Relaxed structures from a DFT study of W on Ge's site in GeO2 (P42/mnm)

They can include metastable forms and reference structures, such as a clean host or a free molecule. Learned potentials proposed many of the starting structures, and made any amorphous part.

A periodic cell (Ge47O96W, charge +2), relaxed in HSE06:
144
Lattice="0 8.8155 8.5845 8.8155 0 -8.5845 0 8.8155 -8.5845" pbc="T T T"
O 7.455 7.463 -14.308
Ge 8.813 8.817 -14.312
Ge 6.612 6.609 -12.875
O 7.96 9.67 -12.879
Ge 6.611 11.019 -12.856
Ge 8.807 4.4 -11.453
O 7.472 7.461 -11.445
Ge 4.415 8.823 -11.438
O 5.758 10.167 -11.442
O 7.463 11.872 -11.442
Ge 8.807 13.216 -11.438
O 7.964 5.259 -10.012
Ge 6.61 6.614 -10.015
O 5.267 7.967 -10.011
O 3.558 9.676 -10.011
O 7.963 9.667 -10.035
Ge 6.611 11.019 -10.014
O 5.259 12.371 -10.035
O 7.954 14.072 -10.011
Ge 8.813 0.002 -8.579
O 7.45 3.043 -8.587
Ge 8.752 4.345 -8.592
Ge 4.408 4.406 -8.579
O 5.767 5.76 -8.583
O 3.06 7.468 -8.573
O 7.485 7.466 -8.58
Ge 4.41 8.818 -8.582
Ge 8.778 8.852 -8.611
O 5.761 10.17 -8.586
O 7.461 11.869 -8.586
Ge 4.444 13.186 -8.611
Ge 8.812 13.22 -8.582
O 7.955 0.86 -7.153
Ge 6.61 2.203 -7.153
O 5.267 3.548 -7.153
O 3.558 5.257 -7.153
O 7.969 5.257 -7.153
Ge 2.203 6.612 -7.153
Ge 6.603 6.618 -7.153
O 0.848 7.967 -7.153
O 5.269 7.97 -7.153
O 3.561 9.678 -7.153
O 7.96 9.67 -7.153
Ge 2.209 11.012 -7.153
Ge 6.611 11.019 -7.153
O 5.261 12.369 -7.153
O 7.952 14.069 -7.153
Ge 6.618 15.421 -7.153
O 5.771 1.364 -5.719
O 3.055 3.048 -5.723
O 7.45 3.043 -5.719
Ge 8.752 4.345 -5.715
Ge 4.409 4.406 -5.727
O 1.347 5.755 -5.733
O 5.767 5.76 -5.723
O 3.06 7.468 -5.733
O 7.485 7.466 -5.726
Ge 4.41 8.818 -5.724
Ge 8.778 8.852 -5.696
O 1.351 10.175 -5.723
O 5.761 10.17 -5.72
O 3.057 11.894 -5.726
O 7.461 11.869 -5.72
Ge 4.444 13.186 -5.696
Ge 8.812 13.22 -5.724
O 5.736 14.573 -5.726
Ge 2.201 2.205 -4.291
O 5.262 3.553 -4.295
O 3.552 5.263 -4.302
O 7.964 5.259 -4.295
Ge 2.203 6.612 -4.328
Ge 6.61 6.614 -4.291
O 0.854 7.96 -4.302
O 5.267 7.967 -4.295
O 3.558 9.676 -4.295
O 7.963 9.667 -4.272
Ge 2.206 11.018 -4.291
Ge 6.611 11.019 -4.293
O 0.85 12.373 -4.295
O 5.259 12.372 -4.272
O 3.537 14.093 -4.301
O 7.954 14.072 -4.295
O 5.257 16.78 -4.294
Ge 2.203 15.427 -4.198
O 3.052 3.065 -2.86
Ge 4.4 4.415 -2.878
O 1.345 5.753 -2.89
O 5.75 5.763 -2.86
O 3.062 7.47 -2.891
O 7.472 7.461 -2.862
Ge 0.006 8.809 -2.878
Ge 4.415 8.823 -2.868
O 1.354 10.159 -2.86
O 5.758 10.167 -2.864
O 3.052 11.88 -2.862
O 7.463 11.872 -2.864
O 5.75 14.578 -2.862
Ge 4.4 13.23 -2.844
O 1.345 14.569 -2.832
O 3.062 16.286 -2.831
Ge 2.203 6.612 -1.524
Ge 2.206 2.203 -1.431
O 0.85 3.557 -1.427
O 3.537 5.278 -1.42
Ge 6.612 6.609 -1.431
O 0.869 7.946 -1.42
O 5.257 7.964 -1.427
O 3.556 9.666 -1.427
O 7.96 9.67 -1.427
Ge 2.201 11.021 -1.431
Ge 6.611 11.019 -1.45
O 0.848 12.363 -1.427
O 5.261 12.369 -1.427
O 3.552 14.079 -1.42
Ge 2.203 15.427 -1.394
O 0.854 16.776 -1.42
O 1.351 1.36 0.001
O 3.057 3.079 0.004
O 1.34 5.748 -0.005
O 5.736 5.758 0.004
O 3.066 7.475 -0.005
O 7.455 7.463 0.001
Ge 4.469 8.877 -0.007
O 1.349 10.145 0.004
O 5.771 10.179 -0.003
O 3.055 11.864 0.001
O 1.347 14.571 0.011
O 0.849 3.562 1.431
O 3.557 5.257 1.431
W 2.202 6.611 1.431
O 0.848 7.966 1.431
O 5.253 7.966 1.431
O 3.557 9.661 1.431
Ge 2.197 11.027 1.431
O 0.845 12.361 1.431
O 1.34 5.749 2.868
O 3.066 7.475 2.867
Ge 4.469 8.877 2.87
O 1.349 10.145 2.858
O 0.869 7.946 4.283
O 3.556 9.666 4.29
O 0.848 12.363 4.29
Ge 0.006 8.809 5.741
O 1.354 10.158 5.723

A periodic cell (Ge47O96W, charge +1, net moment 1 μB), relaxed in HSE06:
144
Lattice="0 8.8155 8.5845 8.8155 0 -8.5845 0 8.8155 -8.5845" pbc="T T T"
O 7.463 7.468 -14.305
Ge 8.813 8.818 -14.292
O 7.967 5.267 -12.884
O 7.963 9.668 -12.863
Ge 6.612 11.019 -12.844
O 7.465 7.454 -11.443
Ge 4.404 8.811 -11.443
O 5.755 10.163 -11.434
O 7.468 11.875 -11.434
O 7.949 5.237 -10.015
Ge 6.608 6.611 -10.015
O 5.256 7.954 -10.015
O 3.546 9.663 -10.015
O 7.966 9.665 -10.015
Ge 6.612 11.019 -10.015
O 5.257 12.373 -10.015
O 7.968 14.085 -10.015
Ge 4.375 4.44 -8.556
O 5.755 5.742 -8.585
O 3.055 7.462 -8.583
O 7.465 7.454 -8.587
Ge 0.033 8.783 -8.556
Ge 4.404 8.812 -8.587
O 5.755 10.163 -8.596
O 7.468 11.875 -8.596
O 7.475 3.067 -8.504
Ge 2.204 6.611 -7.151
Ge 6.612 6.61 -7.152
O 5.257 7.955 -7.16
O 3.547 9.665 -7.159
O 7.963 9.668 -7.167
Ge 2.202 11.019 -7.152
Ge 6.612 11.019 -7.186
O 5.26 12.371 -7.167
O 7.966 14.084 -7.159
Ge 6.612 15.428 -7.152
O 7.965 0.85 -7.145
Ge 6.612 2.204 -7.071
O 5.258 3.558 -7.145
O 3.547 5.268 -7.136
O 7.967 5.267 -7.146
O 0.861 7.955 -7.136
O 5.755 10.162 -5.762
O 7.469 11.876 -5.762
O 5.755 1.347 -5.684
O 3.061 3.055 -5.721
O 7.469 3.061 -5.684
Ge 4.41 4.405 -5.708
O 1.352 5.759 -5.723
O 5.76 5.754 -5.721
O 3.056 7.464 -5.723
O 7.463 7.468 -5.724
Ge 4.401 8.809 -5.732
Ge 8.813 8.818 -5.738
O 1.347 10.168 -5.721
O 3.061 11.871 -5.724
Ge 4.41 13.22 -5.738
O 5.76 14.57 -5.724
Ge 6.612 11.019 -4.375
O 0.86 3.559 -4.3
O 5.26 3.555 -4.278
O 3.552 5.263 -4.287
O 7.966 5.268 -4.286
Ge 2.204 6.611 -4.299
Ge 6.612 6.613 -4.294
O 0.855 7.96 -4.287
O 5.256 7.956 -4.3
O 3.548 9.663 -4.3
O 7.965 9.665 -4.3
Ge 2.205 11.019 -4.294
O 0.861 12.373 -4.286
O 5.258 12.373 -4.3
O 3.547 14.084 -4.309
Ge 6.612 15.425 -4.294
O 5.257 16.77 -4.286
O 3.047 3.057 -2.859
Ge 0.026 4.434 -2.874
Ge 4.406 4.41 -2.857
O 1.354 5.762 -2.86
O 5.759 5.769 -2.859
O 3.054 7.461 -2.86
O 7.468 7.481 -2.86
Ge 0.002 8.813 -2.857
Ge 4.382 8.789 -2.874
O 1.361 10.166 -2.859
O 5.749 10.156 -2.941
O 3.073 11.875 -2.86
O 7.475 11.882 -2.941
Ge 0.004 13.227 -2.859
Ge 4.375 13.255 -2.889
O 1.353 14.576 -2.862
O 5.755 14.558 -2.86
O 3.055 16.278 -2.862
Ge 2.204 2.2 -1.43
O 0.83 3.541 -1.43
O 3.55 5.265 -1.43
Ge 2.204 6.611 -1.43
Ge 6.615 6.611 -1.43
O 0.858 7.958 -1.43
O 5.274 7.986 -1.43
O 3.578 9.681 -1.43
O 7.972 9.659 -1.43
Ge 2.204 11.023 -1.43
W 6.612 11.019 -1.43
O 0.862 12.375 -1.43
O 5.251 12.379 -1.43
O 3.551 14.079 -1.43
Ge 2.204 15.427 -1.43
O 0.856 16.774 -1.43
O 1.335 1.347 -0.001
O 3.047 3.057 -0.002
Ge 0.026 4.433 0.013
Ge 4.406 4.41 -0.004
O 1.354 5.762 -0.001
O 5.759 5.769 -0.002
O 3.054 7.461 -0.001
O 7.468 7.481 -0.001
Ge 0.002 8.813 -0.004
Ge 4.382 8.79 0.013
O 1.361 10.166 -0.002
O 3.073 11.875 -0.001
Ge 0.004 13.227 -0.002
O 1.353 14.576 0.001
O 5.749 10.156 0.08
O 0.859 3.559 1.439
O 3.552 5.263 1.426
Ge 2.204 6.611 1.438
O 0.855 7.96 1.426
O 5.256 7.956 1.439
O 3.548 9.663 1.439
Ge 2.205 11.019 1.433
O 0.861 12.373 1.425
Ge 0.006 4.414 2.871
O 1.352 5.759 2.862
O 3.056 7.464 2.862
Ge 4.401 8.809 2.871
O 1.347 10.168 2.86
Ge 0.006 13.23 2.852
Ge 2.204 6.611 4.29
O 0.861 7.955 4.275
O 3.547 9.665 4.299
Ge 2.202 11.019 4.291
Ge 0.033 8.783 5.695
O 1.335 10.163 5.724

A periodic cell (Ge47O96W, net moment 2 μB), relaxed in HSE06:
144
Lattice="0 8.8155 8.5845 8.8155 0 -8.5845 0 8.8155 -8.5845" pbc="T T T"
O 7.461 7.47 -14.307
Ge 8.813 8.818 -14.3
O 7.979 5.285 -12.893
Ge 6.615 6.611 -12.878
O 5.26 7.957 -12.87
O 7.963 9.667 -12.865
Ge 6.612 11.019 -12.852
O 7.467 7.46 -11.443
Ge 4.404 8.811 -11.443
O 5.756 10.164 -11.435
O 7.467 11.874 -11.435
O 7.953 5.244 -10.015
Ge 6.613 6.608 -10.015
O 5.259 7.957 -10.015
O 3.55 9.667 -10.015
O 7.964 9.666 -10.015
Ge 6.612 11.019 -10.015
O 5.259 12.372 -10.015
O 7.964 14.081 -10.015
Ge 4.382 4.433 -8.568
O 5.757 5.756 -8.582
O 3.057 7.465 -8.581
O 7.467 7.46 -8.587
Ge 0.025 8.79 -8.568
Ge 4.404 8.811 -8.587
O 5.756 10.164 -8.594
O 7.467 11.874 -8.594
O 7.498 3.09 -8.466
Ge 2.204 6.611 -7.153
Ge 6.615 6.611 -7.151
O 5.26 7.957 -7.16
O 3.55 9.667 -7.16
O 7.963 9.667 -7.164
Ge 2.203 11.023 -7.151
Ge 6.612 11.019 -7.178
O 5.26 12.371 -7.164
O 7.963 14.081 -7.16
Ge 6.608 15.427 -7.151
O 7.97 0.845 -7.144
Ge 6.612 2.204 -7.095
O 5.253 3.562 -7.144
O 3.547 5.268 -7.143
O 7.979 5.285 -7.137
O 0.861 7.955 -7.143
O 5.755 10.163 -5.759
O 7.468 11.875 -5.759
O 5.755 1.348 -5.686
O 3.063 3.054 -5.723
O 7.468 3.06 -5.686
Ge 4.41 4.405 -5.715
O 1.353 5.76 -5.726
O 5.762 5.753 -5.723
O 3.055 7.463 -5.726
O 7.461 7.47 -5.722
Ge 4.403 8.811 -5.732
Ge 8.813 8.818 -5.73
O 1.345 10.169 -5.723
O 3.063 11.869 -5.722
Ge 4.41 13.22 -5.73
O 5.762 14.568 -5.722
Ge 6.612 11.019 -4.351
O 3.55 0.852 -4.286
Ge 2.203 2.207 -4.294
O 0.877 3.571 -4.309
O 5.26 3.555 -4.281
O 3.553 5.262 -4.29
O 7.963 5.265 -4.286
Ge 2.204 6.611 -4.297
Ge 6.608 6.612 -4.294
O 5.244 7.938 -4.309
O 0.855 7.961 -4.29
O 3.531 9.652 -4.309
O 7.97 9.661 -4.301
Ge 2.204 11.016 -4.294
O 0.858 12.371 -4.286
O 5.253 12.377 -4.301
O 3.547 14.084 -4.302
O 5.725 10.132 -2.979
O 7.498 11.906 -2.979
O 3.053 3.059 -2.858
Ge 0.01 4.418 -2.879
Ge 4.406 4.409 -2.859
O 1.352 5.76 -2.86
O 5.756 5.762 -2.858
O 3.055 7.463 -2.86
O 7.466 7.467 -2.863
Ge 0.002 8.813 -2.859
Ge 4.397 8.805 -2.879
O 1.355 10.164 -2.858
O 3.06 11.873 -2.863
Ge 0.004 13.227 -2.859
Ge 4.382 13.248 -2.877
O 1.35 14.573 -2.865
O 5.757 14.571 -2.863
O 3.057 16.28 -2.865
Ge 2.201 2.205 -1.43
O 0.836 3.545 -1.43
O 3.551 5.264 -1.43
Ge 2.204 6.611 -1.43
Ge 6.611 6.615 -1.43
O 0.856 7.959 -1.43
O 5.27 7.979 -1.43
O 8.003 9.628 -1.43
O 3.572 9.678 -1.43
Ge 2.207 11.018 -1.43
W 6.612 11.019 -1.43
O 0.858 12.372 -1.43
O 5.221 12.41 -1.43
O 3.537 14.094 -1.43
Ge 2.204 15.427 -1.43
O 0.871 16.76 -1.43
O 1.348 1.349 0.003
O 3.053 3.059 -0.002
Ge 0.01 4.418 0.018
Ge 4.406 4.409 -0.002
O 1.352 5.76 -0.001
O 5.756 5.762 -0.002
O 3.055 7.463 -0.001
O 7.466 7.467 0.003
Ge 0.002 8.813 -0.002
Ge 4.397 8.805 0.018
O 1.355 10.164 -0.002
O 3.06 11.873 0.003
Ge 0.004 13.227 -0.002
O 1.35 14.573 0.004
O 5.725 10.132 0.118
O 0.877 3.571 1.448
O 3.553 5.262 1.43
Ge 2.204 6.611 1.436
O 5.244 7.938 1.448
O 0.855 7.961 1.43
O 3.531 9.652 1.448
Ge 2.204 11.016 1.433
O 0.858 12.371 1.425
Ge 0.005 4.412 2.871
O 1.353 5.76 2.865
O 3.055 7.463 2.865
Ge 4.403 8.811 2.871
O 1.345 10.169 2.862
Ge 0.005 13.228 2.852
Ge 2.204 6.611 4.292
O 0.861 7.955 4.283
Ge 0.025 8.79 5.707
O 1.348 10.165 5.721

A periodic cell (Ge47O96W, charge +2), relaxed in DD-r2SCAN (24.9% exact exchange):
144
Lattice="0 8.7384 8.5328 8.7384 0 -8.5328 0 8.7384 -8.5328" pbc="T T T"
Ge 8.736 8.74 -17.06
O 7.392 7.401 -14.221
Ge 8.736 8.74 -14.225
Ge 6.554 6.552 -12.797
O 7.888 9.588 -12.802
Ge 6.553 10.923 -12.78
Ge 8.73 4.362 -11.384
O 7.409 7.398 -11.375
Ge 4.376 8.746 -11.368
O 5.705 10.075 -11.374
O 7.401 11.771 -11.374
Ge 8.73 13.1 -11.368
O 7.892 5.216 -9.952
Ge 6.552 6.556 -9.955
O 5.224 7.894 -9.951
O 3.524 9.594 -9.95
O 7.89 9.587 -9.975
Ge 6.553 10.923 -9.954
O 5.217 12.26 -9.975
O 7.882 13.952 -9.951
Ge 8.699 8.778 -8.56
Ge 4.408 13.069 -8.56
O 7.388 3.02 -8.534
Ge 8.678 4.31 -8.541
Ge 4.37 4.368 -8.527
O 5.714 5.706 -8.531
O 3.036 7.406 -8.521
O 7.422 7.403 -8.528
Ge 4.371 8.741 -8.53
O 5.708 10.078 -8.535
O 7.398 11.768 -8.535
Ge 8.735 13.105 -8.53
O 7.883 0.855 -7.11
Ge 6.553 2.184 -7.11
O 5.223 3.515 -7.11
O 3.524 5.214 -7.11
O 7.899 5.216 -7.11
Ge 2.184 6.554 -7.11
Ge 6.546 6.56 -7.11
O 0.844 7.894 -7.11
O 5.226 7.898 -7.11
O 3.528 9.596 -7.11
O 7.887 9.59 -7.11
Ge 2.19 10.916 -7.11
Ge 6.553 10.923 -7.11
O 5.22 12.257 -7.11
O 7.88 13.948 -7.11
Ge 6.56 15.286 -7.11
O 5.718 1.349 -5.685
O 3.031 3.024 -5.689
O 7.388 3.02 -5.685
Ge 8.678 4.31 -5.679
Ge 4.37 4.368 -5.692
O 1.332 5.702 -5.699
O 5.714 5.706 -5.689
O 3.036 7.406 -5.699
O 7.422 7.403 -5.691
Ge 4.371 8.741 -5.689
Ge 8.699 8.778 -5.66
O 1.336 10.084 -5.689
O 5.708 10.078 -5.685
O 3.033 11.792 -5.691
O 7.398 11.768 -5.685
Ge 4.408 13.069 -5.66
Ge 8.735 13.105 -5.689
O 5.684 14.443 -5.691
Ge 2.182 2.186 -4.265
O 5.218 3.519 -4.269
O 3.518 5.22 -4.276
O 7.892 5.216 -4.268
Ge 2.184 6.554 -4.302
Ge 6.552 6.556 -4.265
O 0.85 7.888 -4.276
O 5.224 7.894 -4.269
O 3.524 9.594 -4.269
Ge 2.186 10.922 -4.265
Ge 6.553 10.923 -4.265
O 0.846 12.262 -4.268
O 3.505 13.971 -4.274
O 7.882 13.952 -4.269
O 5.214 16.63 -4.268
O 7.89 9.587 -4.245
O 5.217 12.26 -4.245
Ge 2.184 15.293 -4.17
Ge 4.362 4.376 -2.861
O 1.33 5.7 -2.873
O 3.038 7.408 -2.874
Ge 0.006 8.732 -2.861
Ge 4.376 8.746 -2.851
O 3.028 3.04 -2.843
O 5.697 5.709 -2.843
O 7.409 7.398 -2.844
O 1.339 10.067 -2.843
O 5.705 10.075 -2.846
O 3.028 11.779 -2.844
O 7.401 11.771 -2.846
Ge 4.362 13.114 -2.826
O 1.33 14.439 -2.813
O 5.697 14.448 -2.844
O 3.038 16.146 -2.813
Ge 2.184 6.554 -1.517
Ge 2.186 2.183 -1.422
O 0.846 3.524 -1.419
O 3.505 5.233 -1.412
Ge 6.554 6.552 -1.422
O 0.863 7.875 -1.412
O 5.214 7.892 -1.419
O 3.522 9.584 -1.419
O 7.888 9.588 -1.418
Ge 2.182 10.924 -1.422
Ge 6.553 10.923 -1.439
O 0.844 12.252 -1.418
O 5.218 12.258 -1.418
O 3.518 13.958 -1.411
Ge 2.184 15.292 -1.385
O 0.85 16.626 -1.411
O 1.336 1.346 0.002
O 3.033 3.054 0.005
O 1.325 5.695 -0.011
O 5.684 5.704 0.005
O 3.043 7.413 -0.01
O 7.392 7.401 0.002
Ge 4.428 8.798 -0.008
O 1.334 10.054 0.005
O 5.718 10.088 -0.002
O 3.031 11.762 0.002
O 1.332 14.44 0.012
O 0.846 3.531 1.423
O 3.529 5.209 1.423
W 2.183 6.553 1.423
O 0.839 7.899 1.423
O 5.207 7.892 1.423
O 3.522 9.577 1.423
Ge 2.178 10.93 1.423
O 0.84 12.25 1.423
O 1.334 10.054 2.841
O 1.325 5.695 2.857
O 3.043 7.413 2.856
Ge 4.428 8.798 2.854
O 0.863 7.875 4.258
O 3.522 9.584 4.265
O 0.844 12.252 4.264
Ge 0.006 8.732 5.707
O 1.339 10.067 5.689

A periodic cell (Ge47O96W, charge +1, net moment 1 μB), relaxed in DD-r2SCAN (24.9% exact exchange):
144
Lattice="0 8.7384 8.5328 8.7384 0 -8.5328 0 8.7384 -8.5328" pbc="T T T"
O 7.4 7.406 -14.219
Ge 8.735 8.742 -14.205
O 7.895 5.225 -12.807
O 7.89 9.587 -12.785
Ge 6.553 10.923 -12.765
O 7.402 7.392 -11.373
Ge 4.365 8.735 -11.374
O 5.702 10.072 -11.364
O 7.405 11.775 -11.364
O 7.876 5.193 -9.954
Ge 6.55 6.554 -9.954
O 5.212 7.882 -9.954
O 3.512 9.582 -9.954
O 7.893 9.584 -9.954
Ge 6.553 10.923 -9.954
O 5.214 12.263 -9.954
O 7.895 13.965 -9.954
Ge 4.335 4.403 -8.503
O 5.702 5.691 -8.533
O 3.03 7.4 -8.53
O 7.402 7.392 -8.535
Ge 0.034 8.705 -8.503
Ge 4.365 8.735 -8.535
O 5.702 10.072 -8.544
O 7.405 11.775 -8.544
O 7.413 3.045 -8.445
O 7.893 0.845 -7.101
O 5.214 3.524 -7.101
O 3.513 5.225 -7.092
O 7.895 5.225 -7.101
Ge 2.184 6.554 -7.107
Ge 6.554 6.553 -7.108
O 0.856 7.883 -7.092
O 5.214 7.883 -7.116
O 3.513 9.584 -7.116
O 7.89 9.587 -7.124
Ge 2.183 10.924 -7.108
Ge 6.553 10.923 -7.143
O 5.217 12.26 -7.124
O 7.893 13.964 -7.116
Ge 6.553 15.294 -7.108
Ge 6.553 2.185 -7.026
O 3.037 3.032 -5.686
Ge 4.372 4.367 -5.673
O 1.337 5.707 -5.688
O 5.707 5.702 -5.686
O 3.032 7.402 -5.688
O 7.4 7.406 -5.689
Ge 4.363 8.732 -5.697
Ge 8.735 8.742 -5.703
O 1.332 10.077 -5.686
O 5.701 10.071 -5.727
O 3.037 11.77 -5.689
O 7.406 11.776 -5.727
Ge 4.372 13.105 -5.703
O 5.707 14.44 -5.689
O 5.701 1.333 -5.649
O 7.406 3.037 -5.649
O 0.855 3.527 -4.274
O 5.217 3.522 -4.252
O 3.518 5.22 -4.26
O 7.893 5.225 -4.26
Ge 2.184 6.554 -4.272
Ge 6.553 6.555 -4.268
O 0.85 7.888 -4.26
O 5.212 7.883 -4.274
O 3.513 9.582 -4.274
O 7.893 9.584 -4.274
Ge 2.185 10.923 -4.268
Ge 6.553 10.923 -4.349
O 0.855 12.263 -4.26
O 5.214 12.263 -4.274
O 3.513 13.964 -4.283
Ge 6.554 15.291 -4.268
O 5.214 16.621 -4.26
Ge 0.025 4.395 -2.857
Ge 4.344 8.714 -2.857
O 5.694 10.063 -2.93
O 7.413 11.783 -2.93
Ge 4.335 13.142 -2.872
O 3.022 3.034 -2.841
Ge 4.367 4.372 -2.839
O 1.339 5.709 -2.842
O 5.705 5.716 -2.841
O 3.029 7.399 -2.842
O 7.405 7.418 -2.843
Ge 0.002 8.737 -2.839
O 1.346 10.075 -2.841
O 3.048 11.775 -2.843
Ge 0.003 13.112 -2.841
O 1.338 14.446 -2.845
O 5.702 14.429 -2.843
O 3.03 16.139 -2.845
Ge 2.184 2.182 -1.421
O 0.823 3.507 -1.421
O 3.516 5.222 -1.421
Ge 2.184 6.554 -1.421
Ge 6.557 6.554 -1.421
O 0.852 7.886 -1.421
O 5.231 7.915 -1.421
O 3.545 9.601 -1.421
O 7.905 9.572 -1.421
Ge 2.184 10.927 -1.421
W 6.553 10.923 -1.421
O 0.857 12.265 -1.421
O 5.202 12.275 -1.421
O 3.516 13.961 -1.421
Ge 2.184 15.293 -1.421
O 0.853 16.624 -1.421
O 1.321 1.333 0
O 3.022 3.034 -0.002
Ge 0.025 4.395 0.014
Ge 4.367 4.372 -0.004
O 1.339 5.709 -0.001
O 5.705 5.716 -0.002
O 3.029 7.399 -0.001
O 7.405 7.418 0
Ge 0.002 8.737 -0.004
Ge 4.344 8.714 0.014
O 1.346 10.075 -0.002
O 3.048 11.775 0
Ge 0.003 13.112 -0.002
O 1.338 14.446 0.002
O 5.694 10.063 0.087
O 0.855 3.527 1.431
O 3.518 5.22 1.417
Ge 2.184 6.554 1.43
O 0.85 7.888 1.417
O 5.212 7.883 1.431
O 3.513 9.582 1.431
Ge 2.185 10.923 1.425
O 0.855 12.263 1.417
O 1.337 5.707 2.845
O 3.032 7.402 2.845
O 1.332 10.077 2.843
Ge 0.006 13.114 2.835
Ge 0.006 4.376 2.855
Ge 4.363 8.732 2.855
O 0.856 7.883 4.249
Ge 2.184 6.554 4.264
O 3.513 9.584 4.273
Ge 2.183 10.924 4.265
Ge 0.034 8.705 5.661
O 1.321 10.072 5.69

A periodic cell (Ge47O96W, net moment 2 μB), relaxed in DD-r2SCAN (24.9% exact exchange):
144
Lattice="0 8.7384 8.5328 8.7384 0 -8.5328 0 8.7384 -8.5328" pbc="T T T"
O 7.399 7.408 -14.221
Ge 8.735 8.741 -14.213
O 7.907 5.242 -12.816
Ge 6.557 6.554 -12.8
O 5.217 7.886 -12.792
O 7.89 9.586 -12.787
Ge 6.553 10.923 -12.774
O 7.405 7.398 -11.373
Ge 4.365 8.735 -11.374
O 5.703 10.073 -11.366
O 7.404 11.774 -11.366
O 7.879 5.2 -9.954
Ge 6.554 6.551 -9.954
O 5.215 7.886 -9.954
O 3.515 9.585 -9.954
O 7.891 9.585 -9.954
Ge 6.553 10.923 -9.954
O 5.216 12.262 -9.954
O 7.891 13.961 -9.954
Ge 4.342 4.396 -8.516
O 5.703 5.704 -8.529
O 3.033 7.403 -8.528
O 7.405 7.398 -8.535
Ge 0.026 8.712 -8.516
Ge 4.365 8.735 -8.534
O 1.334 10.074 -8.529
O 5.703 10.073 -8.542
O 7.404 11.774 -8.542
O 7.404 16.142 -8.529
O 7.437 3.068 -8.407
O 7.897 0.841 -7.1
Ge 6.553 2.185 -7.05
O 5.21 3.529 -7.1
O 3.513 5.225 -7.099
O 7.907 5.242 -7.093
Ge 2.184 6.554 -7.109
Ge 6.557 6.554 -7.108
O 0.856 7.883 -7.099
O 5.217 7.886 -7.116
O 3.516 9.586 -7.116
O 7.89 9.586 -7.121
Ge 2.184 10.927 -7.108
Ge 6.553 10.923 -7.134
O 5.216 12.261 -7.121
O 7.89 13.96 -7.116
Ge 6.55 15.292 -7.108
O 5.702 1.334 -5.651
O 3.039 3.03 -5.688
O 7.405 3.036 -5.651
Ge 4.372 4.367 -5.68
O 1.338 5.708 -5.691
O 5.708 5.7 -5.688
O 3.031 7.4 -5.691
O 7.399 7.408 -5.687
Ge 4.364 8.734 -5.697
Ge 8.735 8.741 -5.695
O 1.33 10.079 -5.688
O 5.702 10.072 -5.724
O 3.039 11.768 -5.687
O 7.405 11.774 -5.724
Ge 4.372 13.105 -5.695
O 5.708 14.439 -5.687
O 3.516 0.847 -4.26
Ge 2.184 2.188 -4.268
O 0.873 3.539 -4.283
O 5.216 3.522 -4.254
O 3.519 5.219 -4.264
O 7.89 5.222 -4.26
Ge 2.184 6.554 -4.271
Ge 6.55 6.554 -4.268
O 0.85 7.889 -4.264
O 5.2 7.866 -4.283
O 3.495 9.57 -4.283
O 7.897 9.579 -4.275
Ge 2.184 10.92 -4.268
Ge 6.553 10.923 -4.325
O 0.853 12.261 -4.26
O 5.21 12.268 -4.275
O 3.513 13.963 -4.276
O 5.67 10.04 -2.968
O 7.437 11.806 -2.968
Ge 0.011 4.381 -2.862
Ge 4.357 8.727 -2.862
Ge 4.342 13.134 -2.86
O 3.029 3.036 -2.84
Ge 4.367 4.371 -2.841
O 1.338 5.708 -2.842
O 5.702 5.71 -2.84
O 3.031 7.4 -2.842
O 7.404 7.404 -2.846
Ge 0.002 8.737 -2.841
O 1.34 10.073 -2.84
O 3.035 11.773 -2.846
Ge 0.003 13.112 -2.841
O 1.335 14.444 -2.847
O 5.703 14.443 -2.846
O 3.033 16.141 -2.847
Ge 2.181 2.185 -1.421
O 0.83 3.511 -1.421
O 3.517 5.221 -1.421
Ge 2.184 6.554 -1.421
Ge 6.553 6.557 -1.421
O 0.851 7.887 -1.421
O 5.227 7.909 -1.421
O 7.937 9.539 -1.421
O 3.538 9.597 -1.421
Ge 2.188 10.923 -1.421
W 6.553 10.923 -1.421
O 0.853 12.262 -1.421
O 5.17 12.308 -1.421
O 3.5 13.976 -1.421
Ge 2.184 15.292 -1.421
O 0.868 16.609 -1.421
O 3.029 3.036 -0.002
Ge 0.011 4.381 0.019
Ge 4.367 4.371 -0.002
O 1.338 5.708 0
O 5.702 5.71 -0.002
O 3.031 7.4 0
Ge 0.001 8.737 -0.002
Ge 4.357 8.727 0.019
O 1.34 10.073 -0.002
O 3.034 11.773 0.004
Ge 0.003 13.111 -0.002
O 1.335 14.444 0.005
O 5.67 10.04 0.126
O 0.873 3.539 1.44
O 3.519 5.219 1.421
Ge 2.184 6.554 1.428
O 0.85 7.889 1.421
O 5.2 7.866 1.44
O 3.495 9.57 1.44
Ge 2.184 10.92 1.425
O 0.853 12.261 1.417
O 1.338 5.708 2.849
O 3.031 7.4 2.849
O 1.33 10.079 2.845
Ge 0.004 13.112 2.836
Ge 0.004 4.374 2.855
Ge 4.364 8.734 2.855
Ge 2.184 6.554 4.266
O 0.856 7.883 4.257
Ge 0.026 8.712 5.673
O 1.334 10.074 5.687
